Relaxed structures: Al0.125Ga0.875As0.6875P0.3125/GaAs0.5P0.5 on GaAs(001)

Each layer is strained to the substrate's lattice, and an alloy is one quasirandom cell.

A superlattice of the two layers (Al3As32Ga45P16), relaxed in r2SCAN:
96
Lattice="7.9917 0 0 0 7.9917 0 0 0 32.9079" pbc="T T T"
Ga -0.001 3.997 0.716
Ga 3.997 4.022 0.701
Al 0.004 7.99 0.695
Ga 3.991 7.963 0.682
As 1.996 0.005 2.089
As 5.995 0.005 2.094
As 1.998 3.99 2.112
As 5.994 3.991 2.115
Ga 1.967 1.986 3.52
Ga 6.027 1.994 3.532
Ga 1.997 6.004 3.486
Ga 5.995 5.998 3.498
P 0.01 1.987 4.872
As 3.988 1.989 4.904
As 0.008 6.002 4.886
As 3.988 6.003 4.889
Ga 0.044 3.946 6.22
Ga 0.005 0.047 6.256
Ga 3.949 4.002 6.277
Ga 3.994 7.986 6.313
P 1.982 0.002 7.598
P 6.012 0 7.596
P 1.981 3.995 7.599
As 6.009 3.997 7.6
Ga 1.993 1.996 8.901
Ga 5.998 1.953 8.931
Ga 1.948 5.998 8.922
Al 6.046 6.04 8.956
As 0.008 1.989 10.316
As 3.989 1.988 10.309
P 0.008 6.005 10.303
As 3.99 6.005 10.305
Ga 3.988 0.005 11.728
Ga 0.001 4.045 11.651
Ga 3.994 3.992 11.701
Al 0.009 7.944 11.674
As 1.978 0.002 13.105
As 6.014 0.001 13.101
As 1.98 3.995 13.083
As 6.011 3.997 13.082
Ga 1.939 2.002 14.508
Ga 6.053 2.009 14.514
Ga 1.998 5.99 14.483
Ga 5.993 5.985 14.491
P 0.006 2.008 15.892
As 3.991 2.01 15.854
As 0.005 5.985 15.882
As 3.99 5.983 15.881
Ga 0.003 0.038 17.231
Ga 3.993 0.01 17.249
Ga 0.04 3.96 17.264
Ga 3.954 3.986 17.285
As 1.997 0.004 18.642
As 5.994 0.003 18.641
P 1.997 3.991 18.623
As 5.994 3.991 18.642
Ga 5.991 1.999 20.04
Ga 2.001 2.054 19.986
Ga 2.028 5.938 19.994
Ga 5.957 5.991 20.047
As 0.017 2.013 21.409
As 3.979 2.011 21.408
As 0.013 5.978 21.397
P 3.977 5.977 21.366
Ga 3.943 7.931 22.723
Ga 0.002 4 22.825
Ga 3.992 4.054 22.768
Ga 0.055 7.987 22.779
P 2.014 4.012 24.102
P 5.976 4.014 24.102
P 2.016 7.974 24.104
As 5.978 7.975 24.101
Ga 2.05 2 25.386
Ga 5.94 2.051 25.431
Ga 2.002 5.989 25.432
Ga 5.99 5.942 25.478
As 0.014 2.011 26.764
P 3.979 2.013 26.761
P 0.016 5.977 26.759
P 3.981 5.979 26.761
Ga 3.992 7.989 28.042
Ga 3.941 3.999 28.09
Ga 0.056 4.051 28.139
Ga 0.003 7.934 28.091
P 2.017 4.016 29.481
As 5.976 4.015 29.459
As 2.015 7.975 29.47
As 5.976 7.972 29.465
Ga 2.001 2.045 30.801
Ga 5.993 2.004 30.828
Ga 2.058 5.95 30.864
Ga 5.932 5.987 30.894
As 0.007 2.005 32.213
As 3.991 2.006 32.216
As 0.006 5.986 32.219
P 3.989 5.984 32.26
